Relaxed structures from a DFT study of one Ar atom in hydrogenated amorphous silicon carbide (SiC:H) with 42% H (modelled as Si40C44H60)

They can include metastable forms, forms that only their symmetry keeps from distorting, and reference structures, such as a clean host or a free molecule. Many lattices were held, and may come from another functional. Learned potentials proposed many of the starting structures, and made any amorphous part.

A cell of the film with one added Ar (1 Ar, 44 C, 60 H and 40 Si atoms), relaxed in r2SCAN+rVV10:
145
Lattice="11.3069 0.6532 0.2007 0.643 11.8084 0.0345 0.1989 0.0314 11.1319" pbc="T T T"
C 3.998 2.871 0.434
Si 8.949 5.274 0.381
H 3.084 10.354 0.401
H 3.605 1.875 0.646
H 1.737 6.088 0.641
H 11.157 6.179 0.578
C 10.33 12.191 0.581
Si 9.102 2.161 0.831
C 7.179 2.291 0.805
Si 1.471 8.52 0.874
Si 5.693 5.466 0.985
H 5.399 6.93 0.994
C 10.867 9.283 1.084
Si 6.563 0.601 1.267
C 10.347 6.102 1.315
H 1.553 4.376 1.447
C 7.453 5.146 1.651
H 5.568 10.279 1.676
H 5.224 0.738 1.859
Si 3.967 4.07 1.852
C 8.243 8.256 1.936
Si 10.081 10.952 2.035
H 10.718 5.446 2.108
Si 10.111 7.832 2.089
H 3.01 1.061 2.219
Si 7.511 3.369 2.323
C 2.203 4.536 2.31
C 9.308 2.832 2.561
C 2.16 8.539 2.606
C 8.233 11.436 2.565
H 10.097 3.58 2.656
H 2.098 5.56 2.666
Si 7.589 6.654 2.732
C 5.641 9.989 2.735
H 2.823 7.686 2.809
H 5.04 9.08 2.804
H 2.754 9.449 2.754
Si 7.515 9.748 3.048
H 1.861 3.864 3.105
C 3.439 1.103 3.224
H 0.497 6.228 3.328
H 9.406 2.104 3.368
Si 4.615 2.616 3.478
H 5.345 5.899 3.516
C 6.531 2.516 3.622
H 8.7 6.403 3.699
H 5.435 7.647 3.656
C 6.017 6.734 3.757
C 11.043 7.625 3.815
Si 0.754 8.569 3.823
C 10.914 10.697 3.793
H 2.59 1.3 3.904
Si 4.85 11.303 3.864
H 11.522 11.589 4.038
Si 7.095 0.767 4.09
H 8.05 4.915 4.596
H 3.805 10.574 4.649
H 3.274 5.61 4.816
C 8.044 9.673 4.944
H 0.915 4.244 4.984
C 6.146 11.951 5.01
H 9.284 1.342 5.208
C 4.494 3.211 5.238
H 1.348 8.711 5.182
Si 6.39 3.372 5.278
Si 9.644 10.706 5.251
C 8.459 0.644 5.389
C 7.455 4.869 5.524
Si 6.603 6.525 5.503
Si 10.412 7.199 5.636
H 1.463 2.753 5.71
Si 3.239 4.458 5.769
C 1.46 3.842 5.851
Si 8.299 8.051 5.861
Si 4.876 1.542 6.093
Si 6.712 10.535 6.061
H 9.461 3.356 6.153
H 2.592 0.778 6.302
H 5.624 9.533 6.276
H 11.483 7.921 6.371
H 5.485 6.622 6.478
C 6.527 2.166 6.666
Si 8.805 4.543 6.779
C 3.378 0.982 7.043
C 10.19 10.347 7.036
Si 7.762 0.871 7.136
H 3.603 5.048 7.08
C 10.163 5.829 7.091
H 10.91 9.526 7.054
H 12.056 12.389 7.246
H 11.074 2.518 7.301
Si 0.402 4.171 7.388
H 2.172 8.022 7.376
H 4.164 11.866 7.636
H 2.99 1.744 7.728
C 8.356 8.154 7.732
C 7.402 11.173 7.725
H 5.464 4.321 7.841
Si 11.02 11.678 8.043
Si 6.42 3.213 8.091
H 7.39 7.879 8.15
C 11.085 3.159 8.185
Si 8.719 9.871 8.176
H 6.54 6.269 8.347
H 3.602 7.619 8.3
H 11.423 8.433 8.283
C 8.064 4.032 8.416
C 2.555 7.899 8.403
H 3.108 10.593 8.424
H 0.539 2.068 8.648
Si 9.633 7.018 8.585
C 8.985 1.02 8.717
H 2.459 4.314 8.75
C 1.483 4.811 8.837
H 4.621 2.215 9.076
Si 9.446 2.93 9.085
Ar 5.386 8.873 9.092
C 11.159 7.896 9.205
Si 2.306 9.619 9.191
C 5.687 2.034 9.283
Si 1.561 6.618 9.328
Si 6.472 11.99 9.258
Si 7.295 5.493 9.352
C 11.829 10.796 9.446
H 5.091 11.473 9.383
H 1.001 4.357 9.722
H 5.018 4.919 9.926
C 9.107 9.789 10.023
C 8.615 6.551 10.178
H 0.887 0.767 10.289
Si 10.836 9.378 10.273
Si 9.173 11.659 10.349
C 5.98 4.766 10.438
H 3.626 3.294 10.71
Si 0.924 11.257 10.672
C 9.811 3.582 10.84
C 7.353 11.601 10.828
Si 5.946 2.913 10.866
H 10.907 3.688 10.905
H 3.26 6.993 11.045
H 6.753 8.548 11.001
H 7.159 10.544 11.017
C 2.156 6.946 11.1
Si 8.204 8.341 11.069
C 2.352 10.036 11.072

A cell of the film (44 C, 60 H and 40 Si atoms), relaxed in r2SCAN+rVV10:
144
Lattice="11.3069 0.6532 0.2007 0.643 11.8084 0.0345 0.1989 0.0314 11.1319" pbc="T T T"
C 3.989 2.851 0.404
Si 8.936 5.262 0.35
H 11.128 6.175 0.542
H 3.052 10.384 0.484
H 3.592 1.857 0.615
C 10.324 12.181 0.555
H 1.627 6.101 0.69
Si 9.093 2.149 0.803
C 7.171 2.275 0.777
Si 5.683 5.441 0.944
H 5.399 6.909 0.938
Si 1.455 8.518 0.887
C 10.853 9.276 1.06
Si 6.561 0.584 1.238
C 10.324 6.096 1.284
H 1.541 4.359 1.419
C 7.438 5.131 1.62
H 5.545 10.273 1.653
H 5.215 0.718 1.816
Si 3.956 4.05 1.822
C 8.183 8.251 1.855
Si 10.069 7.829 2.041
Si 10.071 10.941 2.007
H 10.704 5.447 2.08
H 3.002 1.052 2.203
Si 7.502 3.354 2.294
C 2.187 4.487 2.29
C 9.3 2.822 2.532
C 8.224 11.422 2.54
H 10.088 3.571 2.623
C 2.149 8.51 2.614
H 2.07 5.491 2.695
Si 7.554 6.653 2.682
C 5.621 9.982 2.711
H 2.79 7.64 2.808
H 5.026 9.07 2.781
H 2.756 9.408 2.78
Si 7.495 9.737 3.01
H 1.852 3.774 3.051
C 3.434 1.094 3.206
H 9.399 2.096 3.34
H 0.448 6.223 3.276
Si 4.614 2.605 3.454
H 5.322 5.884 3.486
C 6.528 2.498 3.596
H 5.404 7.63 3.641
H 8.669 6.437 3.652
C 5.994 6.72 3.726
C 11 7.62 3.78
Si 0.728 8.553 3.807
C 10.907 10.689 3.761
Si 4.839 11.292 3.846
H 2.589 1.296 3.889
H 11.517 11.579 4.006
Si 7.088 0.749 4.066
H 8.057 4.901 4.56
H 3.793 10.565 4.633
H 3.28 5.595 4.785
C 8.039 9.652 4.912
H 0.923 4.237 4.965
C 6.14 11.93 4.993
H 9.284 1.323 5.17
C 4.499 3.197 5.216
H 1.305 8.692 5.173
Si 9.644 10.691 5.22
Si 6.395 3.355 5.253
C 8.458 0.628 5.359
C 7.463 4.853 5.488
Si 6.593 6.501 5.47
Si 10.394 7.18 5.608
H 1.468 2.745 5.692
Si 3.247 4.448 5.745
C 1.467 3.835 5.831
Si 8.28 8.032 5.841
Si 6.713 10.514 6.043
Si 4.878 1.527 6.072
H 9.47 3.341 6.126
H 2.603 0.735 6.309
H 11.473 7.899 6.331
H 5.629 9.512 6.295
H 5.474 6.579 6.444
C 6.533 2.146 6.64
Si 8.806 4.525 6.752
C 3.382 0.988 7.04
H 10.928 9.511 7.012
C 10.214 10.336 7
H 0.771 11.73 7.015
Si 7.774 0.856 7.109
H 3.611 5.045 7.052
C 10.166 5.814 7.067
H 11.097 2.517 7.288
Si 0.416 4.172 7.371
H 2.647 7.996 7.474
H 2.983 1.784 7.679
C 8.35 8.147 7.714
C 7.425 11.153 7.693
H 4.176 11.906 7.684
H 5.449 4.278 7.831
Si 11.051 11.663 8.016
Si 6.413 3.175 8.075
Si 8.745 9.861 8.135
C 11.098 3.159 8.172
H 7.376 7.918 8.16
H 11.499 8.427 8.237
H 6.527 6.264 8.327
C 8.058 4.008 8.385
H 3.19 10.602 8.495
H 0.547 2.07 8.642
Si 9.656 7.013 8.553
C 2.757 7.904 8.566
C 9.005 1.004 8.687
H 2.475 4.294 8.732
C 1.51 4.815 8.818
H 3.815 7.672 8.756
H 4.609 2.16 9.049
Si 9.452 2.918 9.058
C 11.214 7.895 9.159
Si 6.488 11.923 9.23
C 5.674 1.975 9.258
Si 7.296 5.475 9.314
Si 1.617 6.619 9.341
Si 2.369 9.636 9.252
C 11.875 10.792 9.428
H 5.147 11.291 9.352
H 1.019 4.368 9.703
H 5.021 4.898 9.886
C 9.136 9.777 9.975
C 8.624 6.536 10.134
Si 10.864 9.371 10.237
H 0.889 0.772 10.297
Si 9.189 11.644 10.317
C 5.981 4.736 10.399
H 3.617 3.277 10.68
H 6.718 8.546 10.694
Si 0.923 11.259 10.669
Si 5.936 2.881 10.834
C 9.804 3.571 10.815
C 7.376 11.574 10.805
H 10.9 3.679 10.886
Si 8.17 8.334 10.967
H 7.19 10.519 11.008
C 2.125 6.926 11.142
C 2.341 10.056 11.122
H 3.231 6.919 11.152
